Relaxed structures from a DFT study of O at the Σ3 (111)[1-10] symmetric tilt grain boundary in fcc Rh

They can include metastable forms and reference structures, such as a clean host or a free molecule. Learned potentials proposed many of the starting structures, and made any amorphous part.

A periodic cell (1 O and 144 Rh atoms), relaxed in r2SCAN with the first 12 atoms held:
145
Lattice="8.0623 4.6548 0 -8.0623 4.6548 0 0 0 26.3366" pbc="T T T"
Rh -0.672 1.163 0
Rh 2.016 1.164 0
Rh -4.703 3.491 0
Rh -2.016 3.491 0
Rh 0.672 3.491 0
Rh 3.359 3.491 0
Rh 6.047 3.491 0
Rh -3.359 5.818 0
Rh -0.672 5.818 0
Rh 2.016 5.818 0
Rh 4.703 5.818 0
Rh 0.672 8.146 0
Rh 0.67 0.387 2.191
Rh -3.361 2.714 2.193
Rh -0.674 2.715 2.193
Rh 2.014 2.714 2.191
Rh 4.702 2.715 2.193
Rh -4.705 5.042 2.191
Rh -2.017 5.042 2.194
Rh 0.67 5.041 2.193
Rh 3.359 5.042 2.194
Rh 6.045 5.042 2.193
Rh -0.673 7.369 2.193
Rh 2.014 7.368 2.193
Rh -2.019 1.938 4.375
Rh 0.67 1.937 4.372
Rh 3.355 1.937 4.372
Rh -6.05 4.267 4.372
Rh -3.367 4.268 4.371
Rh -0.675 4.265 4.376
Rh 2.012 4.26 4.371
Rh 4.7 4.265 4.376
Rh 7.393 4.268 4.371
Rh -2.018 6.593 4.376
Rh 0.669 6.592 4.375
Rh 3.357 6.593 4.376
Rh -0.678 1.165 6.562
Rh 2.012 1.162 6.569
Rh -4.709 3.485 6.562
Rh -2.03 3.494 6.555
Rh 0.664 3.489 6.562
Rh 3.36 3.489 6.562
Rh 6.054 3.495 6.555
Rh -3.361 5.82 6.562
Rh -0.675 5.816 6.569
Rh 2.011 5.804 6.555
Rh 4.699 5.817 6.569
Rh 0.67 8.14 6.562
Rh -0.711 2.733 8.723
Rh 4.734 2.733 8.723
Rh 2.011 7.328 8.723
Rh 0.668 0.386 8.753
Rh -3.374 2.718 8.761
Rh 2.012 2.713 8.753
Rh -4.707 5.04 8.753
Rh -2.029 5.048 8.761
Rh 0.667 5.029 8.761
Rh 3.357 5.028 8.761
Rh 6.052 5.048 8.762
Rh -0.665 7.372 8.762
Rh 0.457 2.059 10.88
Rh 3.563 2.057 10.879
Rh -6.051 4.021 10.88
Rh -2.07 1.949 10.961
Rh -3.369 4.266 10.968
Rh -0.713 4.299 10.961
Rh 2.01 4.259 10.968
Rh 4.733 4.299 10.96
Rh 7.389 4.266 10.967
Rh 0.654 6.543 10.961
Rh 3.367 6.543 10.961
Rh -1.973 6.604 10.96
O 2.009 1.16 11.541
Rh -0.681 1.162 13.188
Rh -4.711 3.483 13.188
Rh -2.029 3.49 13.182
Rh 0.661 3.488 13.189
Rh 3.356 3.487 13.188
Rh 6.046 3.49 13.182
Rh -3.365 5.817 13.188
Rh -0.679 5.814 13.179
Rh 2.008 5.807 13.182
Rh 4.696 5.815 13.179
Rh 0.665 8.139 13.188
Rh 2.01 1.16 13.459
Rh -2.024 1.937 15.392
Rh 0.639 1.953 15.448
Rh 3.384 1.954 15.447
Rh -6.051 4.231 15.448
Rh -3.365 4.265 15.389
Rh -0.678 4.268 15.393
Rh 2.011 4.263 15.389
Rh 4.702 4.268 15.392
Rh 7.388 4.265 15.39
Rh -2.015 6.592 15.392
Rh 0.666 6.588 15.392
Rh 3.357 6.588 15.393
Rh 0.662 0.382 17.592
Rh -3.364 2.712 17.578
Rh -0.688 2.719 17.596
Rh 2.011 2.718 17.592
Rh 4.709 2.719 17.596
Rh -4.703 5.037 17.592
Rh -2.02 5.041 17.578
Rh 0.667 5.04 17.578
Rh 3.356 5.04 17.578
Rh 6.042 5.04 17.578
Rh -0.676 7.367 17.578
Rh 2.011 7.354 17.596
Rh -0.677 1.163 19.774
Rh 2.012 1.161 19.776
Rh -4.707 3.487 19.774
Rh -2.024 3.492 19.778
Rh 0.667 3.489 19.774
Rh 3.357 3.489 19.774
Rh 6.048 3.492 19.778
Rh -3.362 5.817 19.774
Rh -0.676 5.816 19.771
Rh 2.012 5.811 19.778
Rh 4.699 5.816 19.771
Rh 0.669 8.142 19.774
Rh -2.019 1.939 21.964
Rh 0.669 1.939 21.964
Rh 3.358 1.939 21.964
Rh -6.049 4.265 21.964
Rh -3.362 4.266 21.964
Rh -0.675 4.266 21.964
Rh 2.014 4.265 21.964
Rh 4.702 4.266 21.964
Rh 7.39 4.266 21.964
Rh -2.016 6.594 21.964
Rh 0.67 6.591 21.964
Rh 3.358 6.592 21.964
Rh 0.67 0.387 24.144
Rh -3.362 2.714 24.145
Rh -0.674 2.714 24.144
Rh 2.014 2.714 24.143
Rh 4.701 2.714 24.144
Rh -4.705 5.041 24.143
Rh -2.018 5.042 24.145
Rh 0.67 5.041 24.145
Rh 3.357 5.041 24.145
Rh 6.045 5.042 24.144
Rh -0.673 7.369 24.145
Rh 2.013 7.369 24.144

A periodic cell (1 O and 144 Rh atoms), relaxed in r2SCAN with the first 12 atoms held:
145
Lattice="8.0623 4.6548 0 -8.0623 4.6548 0 0 0 26.3366" pbc="T T T"
Rh -0.672 1.163 0
Rh 2.016 1.164 0
Rh -4.703 3.491 0
Rh -2.016 3.491 0
Rh 0.672 3.491 0
Rh 3.359 3.491 0
Rh 6.047 3.491 0
Rh -3.359 5.818 0
Rh -0.672 5.818 0
Rh 2.016 5.818 0
Rh 4.703 5.818 0
Rh 0.672 8.146 0
Rh -3.366 2.717 2.19
Rh -0.673 2.715 2.195
Rh 2.014 2.709 2.191
Rh 4.702 2.714 2.195
Rh -7.39 5.041 2.192
Rh -4.705 5.041 2.193
Rh -2.017 5.042 2.195
Rh 0.67 5.041 2.195
Rh 3.358 5.042 2.195
Rh 6.045 5.042 2.195
Rh -0.668 7.372 2.19
Rh 2.014 7.371 2.192
Rh -2.029 1.943 4.367
Rh 0.665 1.938 4.374
Rh -6.05 4.265 4.38
Rh -3.36 4.268 4.374
Rh -0.674 4.265 4.38
Rh 2.012 4.254 4.367
Rh 4.7 4.266 4.38
Rh 7.385 4.268 4.374
Rh -4.702 6.593 4.374
Rh -2.008 6.598 4.368
Rh 0.671 6.589 4.374
Rh 3.355 6.589 4.374
Rh -0.706 1.179 6.538
Rh -3.332 5.834 6.537
Rh 2.012 5.781 6.538
Rh 2.012 1.161 6.566
Rh -4.707 3.489 6.566
Rh -2.027 3.495 6.573
Rh 0.668 3.48 6.573
Rh 3.357 3.479 6.573
Rh 6.051 3.495 6.573
Rh -0.667 5.82 6.573
Rh 4.691 5.821 6.573
Rh 0.669 8.144 6.566
Rh 0.461 0.506 8.7
Rh -4.501 5.159 8.699
Rh 2.013 7.129 8.7
Rh -3.365 2.714 8.789
Rh -0.709 2.748 8.781
Rh 2.011 2.711 8.789
Rh 4.732 2.748 8.781
Rh 0.654 4.994 8.782
Rh 3.369 4.994 8.781
Rh -1.973 5.051 8.781
Rh 5.995 5.052 8.782
Rh -0.675 7.368 8.788
O -6.051 4.264 9.378
Rh -2.023 1.938 10.986
Rh 0.662 1.943 10.994
Rh 3.357 1.944 10.994
Rh -3.357 4.263 10.994
Rh -0.677 4.264 10.98
Rh 2.01 4.261 10.986
Rh 4.698 4.264 10.98
Rh 7.377 4.263 10.995
Rh -2.019 6.592 10.986
Rh 0.662 6.584 10.995
Rh 3.358 6.584 10.994
Rh -6.053 4.263 11.284
Rh -0.674 1.158 13.192
Rh -2.014 3.492 13.194
Rh 0.658 3.492 13.194
Rh 3.361 3.492 13.194
Rh 6.032 3.491 13.194
Rh -3.369 5.813 13.192
Rh -0.679 5.806 13.194
Rh 2.01 5.819 13.192
Rh 4.697 5.806 13.194
Rh 2.01 1.209 13.259
Rh -4.666 3.463 13.259
Rh 0.622 8.117 13.258
Rh -2.02 1.937 15.393
Rh 0.661 1.941 15.408
Rh 3.361 1.94 15.407
Rh -6.051 4.264 15.413
Rh -3.358 4.268 15.407
Rh -0.676 4.264 15.398
Rh 2.011 4.265 15.393
Rh 4.699 4.264 15.398
Rh 7.379 4.268 15.408
Rh -2.02 6.591 15.393
Rh 0.667 6.584 15.408
Rh 3.355 6.584 15.408
Rh 0.665 0.386 17.585
Rh -3.362 2.711 17.584
Rh -0.678 2.714 17.583
Rh 2.011 2.715 17.584
Rh 4.7 2.714 17.583
Rh -4.705 5.041 17.585
Rh -2.018 5.041 17.583
Rh 0.667 5.038 17.583
Rh 3.355 5.038 17.583
Rh 6.04 5.041 17.583
Rh -0.679 7.366 17.584
Rh 2.011 7.365 17.585
Rh -0.676 1.162 19.773
Rh 2.012 1.162 19.772
Rh -4.706 3.489 19.772
Rh -2.02 3.49 19.774
Rh 0.668 3.488 19.774
Rh 3.356 3.488 19.774
Rh 6.044 3.49 19.774
Rh -3.362 5.817 19.773
Rh -0.674 5.816 19.774
Rh 2.012 5.815 19.773
Rh 4.698 5.816 19.774
Rh 0.668 8.144 19.772
Rh -2.018 1.938 21.963
Rh 0.669 1.938 21.963
Rh 3.357 1.938 21.963
Rh -6.049 4.265 21.962
Rh -3.362 4.266 21.963
Rh -0.674 4.266 21.963
Rh 2.014 4.265 21.963
Rh 4.701 4.266 21.963
Rh 7.388 4.266 21.963
Rh -2.018 6.593 21.963
Rh 0.67 6.593 21.963
Rh 3.357 6.593 21.963
Rh 0.67 0.387 24.143
Rh -3.362 2.714 24.143
Rh -0.674 2.714 24.144
Rh 2.013 2.714 24.143
Rh 4.702 2.714 24.144
Rh -4.705 5.042 24.142
Rh -2.017 5.042 24.144
Rh 0.67 5.041 24.144
Rh 3.357 5.041 24.143
Rh 6.044 5.042 24.144
Rh -0.673 7.369 24.143
Rh 2.014 7.369 24.143

A periodic cell (1 O and 144 Rh atoms), relaxed in r2SCAN with the first 12 atoms held:
145
Lattice="8.0623 4.6548 0 -8.0623 4.6548 0 0 0 26.3366" pbc="T T T"
Rh -0.672 1.163 0
Rh 2.016 1.164 0
Rh -4.703 3.491 0
Rh -2.016 3.491 0
Rh 0.672 3.491 0
Rh 3.359 3.491 0
Rh 6.047 3.491 0
Rh -3.359 5.818 0
Rh -0.672 5.818 0
Rh 2.016 5.818 0
Rh 4.703 5.818 0
Rh 0.672 8.146 0
Rh 0.671 0.387 2.191
Rh -3.365 2.717 2.189
Rh -0.675 2.715 2.193
Rh 2.016 2.715 2.194
Rh 4.706 2.717 2.191
Rh -4.703 5.043 2.194
Rh -2.017 5.042 2.197
Rh 0.671 5.037 2.19
Rh 3.358 5.042 2.197
Rh 6.044 5.043 2.194
Rh -0.673 7.367 2.194
Rh 2.014 7.367 2.194
Rh -2.027 1.943 4.366
Rh 0.669 1.943 4.367
Rh 3.366 1.943 4.365
Rh -6.045 4.263 4.367
Rh -3.361 4.265 4.381
Rh -0.674 4.266 4.381
Rh 2.013 4.266 4.381
Rh 4.7 4.265 4.381
Rh 7.384 4.263 4.367
Rh -2.019 6.592 4.381
Rh 0.669 6.582 4.366
Rh 3.358 6.592 4.381
Rh -0.703 1.177 6.522
Rh 2.041 1.178 6.523
Rh 0.669 8.112 6.522
Rh -4.706 3.489 6.581
Rh -2.021 3.492 6.576
Rh 0.669 3.489 6.581
Rh 3.358 3.492 6.576
Rh 6.043 3.489 6.581
Rh -3.358 5.817 6.576
Rh -0.678 5.813 6.576
Rh 2.014 5.813 6.576
Rh 4.696 5.816 6.576
Rh 0.669 0.386 8.505
Rh -3.359 2.712 8.781
Rh -0.679 2.72 8.776
Rh 2.018 2.72 8.775
Rh 4.698 2.712 8.781
Rh -4.698 5.041 8.775
Rh -2.019 5.04 8.782
Rh 0.669 5.044 8.781
Rh 3.356 5.041 8.782
Rh 6.036 5.042 8.775
Rh -0.678 7.36 8.775
Rh 2.016 7.361 8.776
O 0.669 0.386 10.412
Rh -2.02 1.936 10.981
Rh 3.354 1.936 10.981
Rh -3.316 4.253 10.985
Rh -0.691 4.311 10.985
Rh 2.025 4.311 10.985
Rh 4.651 4.253 10.985
Rh -2.054 6.556 10.985
Rh 0.667 6.592 10.981
Rh 3.388 6.555 10.985
Rh 0.666 2.178 11.08
Rh -5.843 4.142 11.08
Rh 7.179 4.144 11.08
Rh -0.681 1.161 13.211
Rh 2.012 1.161 13.211
Rh -4.671 3.466 13.241
Rh -2.01 3.486 13.2
Rh 0.666 3.531 13.241
Rh 3.341 3.486 13.2
Rh 6.003 3.466 13.24
Rh -3.373 5.804 13.2
Rh -0.683 5.826 13.2
Rh 2.014 5.826 13.2
Rh 4.704 5.805 13.2
Rh 0.665 8.139 13.211
Rh -2.018 1.937 15.401
Rh 0.669 1.939 15.403
Rh 3.355 1.937 15.401
Rh -6.048 4.264 15.403
Rh -3.358 4.266 15.408
Rh -0.679 4.268 15.409
Rh 2.016 4.268 15.408
Rh 4.696 4.266 15.409
Rh 7.385 4.264 15.403
Rh -2.02 6.588 15.409
Rh 0.668 6.593 15.401
Rh 3.357 6.588 15.409
Rh 0.668 0.385 17.58
Rh -3.36 2.711 17.583
Rh -0.676 2.715 17.585
Rh 2.012 2.714 17.584
Rh 4.696 2.711 17.583
Rh -4.706 5.039 17.584
Rh -2.02 5.04 17.591
Rh 0.668 5.044 17.583
Rh 3.355 5.04 17.591
Rh 6.041 5.039 17.585
Rh -0.677 7.366 17.585
Rh 2.013 7.366 17.585
Rh -0.674 1.161 19.772
Rh 2.012 1.161 19.772
Rh -4.706 3.489 19.774
Rh -2.018 3.488 19.776
Rh 0.669 3.489 19.774
Rh 3.356 3.488 19.776
Rh 6.044 3.489 19.774
Rh -3.363 5.817 19.776
Rh -0.674 5.817 19.776
Rh 2.012 5.817 19.776
Rh 4.701 5.817 19.776
Rh 0.669 8.144 19.772
Rh -2.016 1.938 21.963
Rh 0.67 1.938 21.963
Rh 3.357 1.938 21.963
Rh -6.049 4.266 21.963
Rh -3.361 4.266 21.964
Rh -0.673 4.266 21.964
Rh 2.014 4.266 21.964
Rh 4.701 4.266 21.964
Rh 7.389 4.266 21.963
Rh -2.017 6.593 21.964
Rh 0.67 6.594 21.963
Rh 3.358 6.593 21.964
Rh 0.67 0.387 24.142
Rh -3.361 2.714 24.143
Rh -0.673 2.714 24.145
Rh 2.014 2.714 24.144
Rh 4.701 2.714 24.144
Rh -4.705 5.042 24.144
Rh -2.017 5.041 24.143
Rh 0.67 5.041 24.143
Rh 3.357 5.041 24.143
Rh 6.045 5.041 24.145
Rh -0.673 7.369 24.145
Rh 2.014 7.369 24.145

A periodic cell (1 O and 144 Rh atoms), relaxed in r2SCAN with the first 12 atoms held:
145
Lattice="8.0623 4.6548 0 -8.0623 4.6548 0 0 0 26.3366" pbc="T T T"
Rh -0.672 1.163 0
Rh 2.016 1.164 0
Rh -4.703 3.491 0
Rh -2.016 3.491 0
Rh 0.672 3.491 0
Rh 3.359 3.491 0
Rh 6.047 3.491 0
Rh -3.359 5.818 0
Rh -0.672 5.818 0
Rh 2.016 5.818 0
Rh 4.703 5.818 0
Rh 0.672 8.146 0
Rh 0.672 0.388 2.191
Rh -3.361 2.713 2.192
Rh -0.674 2.715 2.191
Rh 2.014 2.715 2.192
Rh 4.702 2.715 2.192
Rh -4.704 5.042 2.192
Rh -2.018 5.043 2.191
Rh 0.67 5.043 2.192
Rh 3.358 5.04 2.191
Rh 6.046 5.042 2.192
Rh -0.672 7.37 2.192
Rh 2.014 7.368 2.192
Rh -2.019 1.938 4.374
Rh 0.667 1.939 4.373
Rh 3.356 1.938 4.37
Rh -6.049 4.263 4.373
Rh -3.362 4.263 4.373
Rh -0.68 4.268 4.368
Rh 2.011 4.266 4.373
Rh 4.702 4.266 4.372
Rh 7.393 4.268 4.368
Rh -2.017 6.594 4.372
Rh 0.669 6.592 4.374
Rh 3.356 6.587 4.368
Rh -0.676 1.161 6.567
Rh 2.009 1.159 6.554
Rh -4.707 3.478 6.551
Rh -2.019 3.489 6.567
Rh 0.659 3.494 6.551
Rh 3.356 3.494 6.554
Rh 6.053 3.494 6.55
Rh -3.358 5.814 6.554
Rh -0.675 5.816 6.567
Rh 2.012 5.817 6.567
Rh 4.699 5.817 6.567
Rh 0.668 8.144 6.567
Rh 1.98 2.731 8.706
Rh 4.732 2.732 8.706
Rh -4.707 5.004 8.706
Rh 0.669 0.386 8.769
Rh -3.361 2.707 8.759
Rh -0.683 2.714 8.76
Rh -2.02 5.041 8.77
Rh 0.663 5.045 8.759
Rh 3.356 5.039 8.77
Rh 6.048 5.045 8.759
Rh -0.669 7.37 8.759
Rh 2.01 7.361 8.76
Rh 3.355 1.937 10.68
Rh -2.021 1.937 10.957
Rh 0.66 1.939 10.952
Rh -6.053 4.257 10.952
Rh -3.362 4.257 10.952
Rh -0.674 4.262 10.961
Rh 2.006 4.269 10.952
Rh 4.703 4.269 10.951
Rh 7.383 4.262 10.961
Rh -2.013 6.593 10.951
Rh 0.667 6.591 10.957
Rh 3.354 6.595 10.961
O 3.352 1.935 12.589
Rh -0.727 1.15 13.18
Rh -4.71 3.494 13.177
Rh -1.991 3.45 13.18
Rh 0.671 3.483 13.177
Rh 6.034 3.483 13.179
Rh -0.63 5.806 13.179
Rh 1.993 5.859 13.18
Rh 4.713 5.861 13.179
Rh 0.633 8.105 13.18
Rh 1.806 1.042 13.261
Rh 3.354 3.72 13.264
Rh -3.164 5.699 13.264
Rh -2.019 1.937 15.409
Rh 0.649 1.946 15.424
Rh 3.356 1.938 15.425
Rh -6.052 4.243 15.424
Rh -3.362 4.243 15.424
Rh -0.675 4.265 15.396
Rh 1.994 4.276 15.424
Rh 4.717 4.276 15.423
Rh 7.388 4.265 15.397
Rh -2 6.602 15.423
Rh 0.668 6.592 15.409
Rh 3.356 6.592 15.396
Rh 0.666 0.384 17.59
Rh -3.363 2.708 17.591
Rh -0.679 2.715 17.591
Rh 2.01 2.714 17.585
Rh 4.701 2.714 17.585
Rh -4.707 5.038 17.585
Rh -2.018 5.039 17.59
Rh 0.664 5.042 17.591
Rh 3.355 5.043 17.59
Rh 6.046 5.042 17.591
Rh -0.672 7.37 17.591
Rh 2.012 7.363 17.591
Rh -0.675 1.162 19.779
Rh 2.012 1.162 19.775
Rh -4.706 3.49 19.776
Rh -2.02 3.489 19.779
Rh 0.67 3.489 19.776
Rh 3.356 3.489 19.775
Rh 6.042 3.488 19.776
Rh -3.362 5.816 19.775
Rh -0.676 5.817 19.779
Rh 2.012 5.816 19.779
Rh 4.7 5.816 19.779
Rh 0.669 8.144 19.779
Rh -2.017 1.938 21.967
Rh 0.67 1.939 21.965
Rh 3.357 1.938 21.963
Rh -6.048 4.266 21.965
Rh -3.362 4.266 21.965
Rh -0.675 4.266 21.966
Rh 2.013 4.265 21.965
Rh 4.702 4.265 21.965
Rh 7.389 4.266 21.966
Rh -2.018 6.594 21.966
Rh 0.67 6.593 21.967
Rh 3.357 6.592 21.966
Rh 0.67 0.387 24.145
Rh -3.361 2.714 24.145
Rh -0.674 2.714 24.145
Rh 2.014 2.714 24.145
Rh 4.701 2.714 24.145
Rh -4.705 5.042 24.145
Rh -2.018 5.042 24.145
Rh 0.67 5.041 24.145
Rh 3.357 5.041 24.145
Rh 6.045 5.041 24.145
Rh -0.674 7.369 24.145
Rh 2.014 7.369 24.145

A periodic cell (1 O and 144 Rh atoms), relaxed in r2SCAN with the first 12 atoms held:
145
Lattice="8.0623 4.6548 0 -8.0623 4.6548 0 0 0 26.3366" pbc="T T T"
Rh -0.672 1.163 0
Rh 2.016 1.164 0
Rh -4.703 3.491 0
Rh -2.016 3.491 0
Rh 0.672 3.491 0
Rh 3.359 3.491 0
Rh 6.047 3.491 0
Rh -3.359 5.818 0
Rh -0.672 5.818 0
Rh 2.016 5.818 0
Rh 4.703 5.818 0
Rh 0.672 8.146 0
Rh 0.67 0.387 2.193
Rh -3.361 2.714 2.194
Rh -0.673 2.714 2.193
Rh 2.015 2.714 2.193
Rh 4.701 2.714 2.194
Rh -4.704 5.043 2.193
Rh -2.017 5.042 2.194
Rh 0.67 5.042 2.194
Rh 3.358 5.041 2.194
Rh 6.046 5.042 2.193
Rh -0.673 7.369 2.193
Rh 2.014 7.369 2.193
Rh -2.02 1.938 4.376
Rh 0.669 1.937 4.375
Rh 3.357 1.938 4.376
Rh -6.05 4.265 4.375
Rh -3.363 4.266 4.374
Rh -0.676 4.263 4.374
Rh 2.013 4.264 4.374
Rh 4.701 4.267 4.374
Rh 7.388 4.265 4.376
Rh -2.016 6.592 4.374
Rh 0.669 6.591 4.376
Rh 3.354 6.593 4.374
Rh -0.678 1.163 6.562
Rh 2.016 1.164 6.561
Rh -4.705 3.487 6.562
Rh -2.017 3.49 6.569
Rh 0.668 3.491 6.562
Rh 3.354 3.489 6.569
Rh 6.042 3.488 6.562
Rh -3.363 5.814 6.569
Rh -0.678 5.817 6.569
Rh 2.014 5.817 6.569
Rh 4.699 5.814 6.569
Rh 0.668 8.14 6.562
Rh 0.668 0.386 8.731
Rh -3.367 2.715 8.759
Rh -0.685 2.718 8.751
Rh 2.021 2.718 8.751
Rh 4.704 2.716 8.758
Rh -4.698 5.046 8.751
Rh -2.019 5.041 8.757
Rh 0.668 5.036 8.759
Rh 3.356 5.04 8.757
Rh 6.034 5.045 8.751
Rh -0.676 7.358 8.751
Rh 2.011 7.357 8.751
Rh 0.666 2.035 10.878
Rh -5.967 4.214 10.878
Rh 7.3 4.215 10.88
Rh -2.043 1.949 10.952
Rh 3.375 1.948 10.952
Rh -3.351 4.272 10.955
Rh -0.692 4.271 10.955
Rh 2.024 4.271 10.955
Rh 4.684 4.272 10.954
Rh -2.02 6.575 10.954
Rh 0.667 6.566 10.952
Rh 3.353 6.575 10.955
O 0.669 0.386 12.2
Rh -4.696 3.479 13.179
Rh -2.03 3.505 13.182
Rh 0.665 3.503 13.179
Rh 3.36 3.506 13.181
Rh 6.025 3.478 13.179
Rh -3.346 5.811 13.181
Rh -0.692 5.799 13.181
Rh 2.021 5.799 13.182
Rh 4.676 5.811 13.181
Rh -0.817 1.238 13.264
Rh 2.148 1.24 13.265
Rh 0.664 7.983 13.264
Rh -2.037 1.946 15.415
Rh 0.668 1.938 15.408
Rh 3.37 1.946 15.415
Rh -6.05 4.264 15.408
Rh -3.367 4.268 15.393
Rh -0.678 4.259 15.392
Rh 2.012 4.26 15.393
Rh 4.702 4.268 15.393
Rh 7.384 4.263 15.41
Rh -2.016 6.593 15.393
Rh 0.667 6.572 15.415
Rh 3.35 6.593 15.392
Rh 0.667 0.385 17.582
Rh -3.374 2.718 17.59
Rh -0.682 2.714 17.581
Rh 2.015 2.714 17.582
Rh 4.708 2.718 17.588
Rh -4.704 5.043 17.582
Rh -2.02 5.04 17.577
Rh 0.667 5.028 17.59
Rh 3.355 5.04 17.577
Rh 6.038 5.043 17.582
Rh -0.676 7.362 17.582
Rh 2.01 7.362 17.581
Rh -0.675 1.162 19.772
Rh 2.012 1.161 19.772
Rh -4.711 3.491 19.774
Rh -2.02 3.49 19.771
Rh 0.668 3.484 19.774
Rh 3.356 3.489 19.771
Rh 6.046 3.491 19.774
Rh -3.362 5.816 19.771
Rh -0.675 5.815 19.772
Rh 2.012 5.815 19.771
Rh 4.699 5.817 19.772
Rh 0.668 8.144 19.772
Rh -2.019 1.939 21.962
Rh 0.669 1.938 21.961
Rh 3.358 1.938 21.962
Rh -6.049 4.265 21.961
Rh -3.361 4.266 21.962
Rh -0.675 4.265 21.962
Rh 2.014 4.265 21.962
Rh 4.701 4.266 21.962
Rh 7.388 4.265 21.961
Rh -2.017 6.592 21.962
Rh 0.67 6.592 21.962
Rh 3.356 6.593 21.962
Rh 0.67 0.387 24.144
Rh -3.361 2.714 24.144
Rh -0.674 2.714 24.143
Rh 2.013 2.714 24.143
Rh 4.702 2.714 24.144
Rh -4.705 5.042 24.143
Rh -2.018 5.042 24.144
Rh 0.67 5.041 24.144
Rh 3.357 5.041 24.144
Rh 6.045 5.041 24.143
Rh -0.674 7.369 24.143
Rh 2.014 7.369 24.143

A periodic cell (1 O and 143 Rh atoms), relaxed in r2SCAN with the first 12 atoms held:
144
Lattice="8.0623 4.6548 0 -8.0623 4.6548 0 0 0 26.3366" pbc="T T T"
Rh -0.672 1.163 0
Rh 2.016 1.164 0
Rh -4.703 3.491 0
Rh -2.016 3.491 0
Rh 0.672 3.491 0
Rh 3.359 3.491 0
Rh 6.047 3.491 0
Rh -3.359 5.818 0
Rh -0.672 5.818 0
Rh 2.016 5.818 0
Rh 4.703 5.818 0
Rh 0.672 8.146 0
Rh 0.672 0.39 2.2
Rh -3.361 2.716 2.2
Rh -0.674 2.716 2.2
Rh 2.015 2.717 2.2
Rh 4.702 2.717 2.198
Rh -4.706 5.043 2.2
Rh -2.017 5.044 2.2
Rh 0.672 5.043 2.2
Rh 3.357 5.044 2.201
Rh 6.046 5.046 2.201
Rh -0.674 7.372 2.199
Rh 2.014 7.372 2.2
Rh -2.019 1.948 4.396
Rh 0.669 1.942 4.387
Rh 3.356 1.94 4.383
Rh -6.054 4.266 4.397
Rh -3.364 4.269 4.385
Rh -0.673 4.269 4.385
Rh 2.016 4.266 4.397
Rh 4.701 4.269 4.383
Rh 7.387 4.269 4.383
Rh -2.019 6.595 4.387
Rh 0.668 6.594 4.383
Rh 3.356 6.596 4.387
Rh -0.673 1.165 6.579
Rh 2.015 1.168 6.586
Rh -4.703 3.495 6.585
Rh -2.02 3.496 6.584
Rh 0.664 3.495 6.585
Rh 3.352 3.495 6.579
Rh 6.044 3.489 6.574
Rh -3.361 5.822 6.585
Rh -0.677 5.822 6.585
Rh 2.009 5.823 6.587
Rh 4.697 5.819 6.58
Rh 0.673 8.15 6.579
Rh 0.676 0.399 8.773
Rh -3.358 2.722 8.78
Rh -0.681 2.722 8.78
Rh 2.011 2.728 8.786
Rh 6.043 5.042 8.755
Rh -4.689 5.051 8.789
Rh -2.02 5.064 8.806
Rh 0.651 5.052 8.789
Rh 3.348 5.053 8.773
Rh -3.365 7.36 8.755
Rh -0.674 7.36 8.756
Rh 2.013 7.382 8.786
Rh 4.641 4.26 10.922
Rh -0.62 8.914 10.921
Rh 0.656 1.946 10.968
Rh -2.021 1.965 10.964
Rh -6.052 4.297 10.97
Rh -3.354 4.294 10.969
Rh -0.687 4.294 10.969
Rh 2.011 4.296 10.971
Rh -4.71 6.579 10.972
Rh 0.668 6.578 10.972
Rh 3.364 6.6 10.968
O -2.022 7.588 11.308
Rh -0.683 1.165 13.172
Rh -4.71 3.481 13.165
Rh -2.023 3.492 13.157
Rh 0.665 3.481 13.165
Rh 3.344 3.466 13.17
Rh -6.058 5.801 13.176
Rh -3.369 5.792 13.174
Rh -0.678 5.793 13.172
Rh 2.012 5.801 13.176
Rh 4.7 5.82 13.172
Rh -2.022 8.087 13.219
Rh 0.673 8.122 13.17
Rh -2.02 1.925 15.368
Rh 0.666 1.926 15.371
Rh -6.052 4.253 15.375
Rh -3.364 4.25 15.375
Rh -0.676 4.25 15.374
Rh 2.012 4.253 15.375
Rh 4.697 4.253 15.367
Rh -4.709 6.577 15.373
Rh -2.02 6.571 15.374
Rh 0.669 6.577 15.372
Rh 3.357 6.58 15.371
Rh -0.675 8.908 15.366
Rh -3.364 2.706 17.556
Rh -0.677 2.706 17.555
Rh 2.012 2.704 17.556
Rh -7.393 5.034 17.564
Rh -4.708 5.032 17.561
Rh -2.02 5.033 17.559
Rh 0.667 5.032 17.561
Rh 3.352 5.034 17.564
Rh 6.042 5.032 17.555
Rh -3.365 7.361 17.559
Rh -0.676 7.361 17.558
Rh 2.01 7.359 17.556
Rh -0.677 1.156 19.753
Rh -4.707 3.483 19.755
Rh -2.019 3.483 19.755
Rh 0.668 3.483 19.755
Rh 3.356 3.483 19.755
Rh -6.05 5.811 19.756
Rh -3.362 5.811 19.755
Rh -0.676 5.811 19.754
Rh 2.012 5.811 19.756
Rh 4.7 5.811 19.753
Rh -2.019 8.139 19.753
Rh 0.668 8.138 19.754
Rh 0.67 1.934 21.95
Rh 2.013 4.261 21.95
Rh -4.706 6.588 21.95
Rh -2.018 6.589 21.95
Rh 0.67 6.588 21.95
Rh 3.357 6.589 21.95
Rh -2.018 1.933 21.95
Rh -6.049 4.261 21.95
Rh -3.361 4.261 21.95
Rh -0.674 4.261 21.951
Rh 4.701 4.261 21.95
Rh -0.674 8.915 21.95
Rh -3.361 2.711 24.137
Rh -0.674 2.711 24.137
Rh 2.014 2.711 24.137
Rh -7.392 5.039 24.137
Rh -4.705 5.039 24.137
Rh -2.018 5.039 24.137
Rh 0.67 5.039 24.137
Rh 3.357 5.039 24.137
Rh 6.045 5.039 24.137
Rh -3.361 7.366 24.137
Rh -0.674 7.366 24.137
Rh 2.014 7.366 24.137
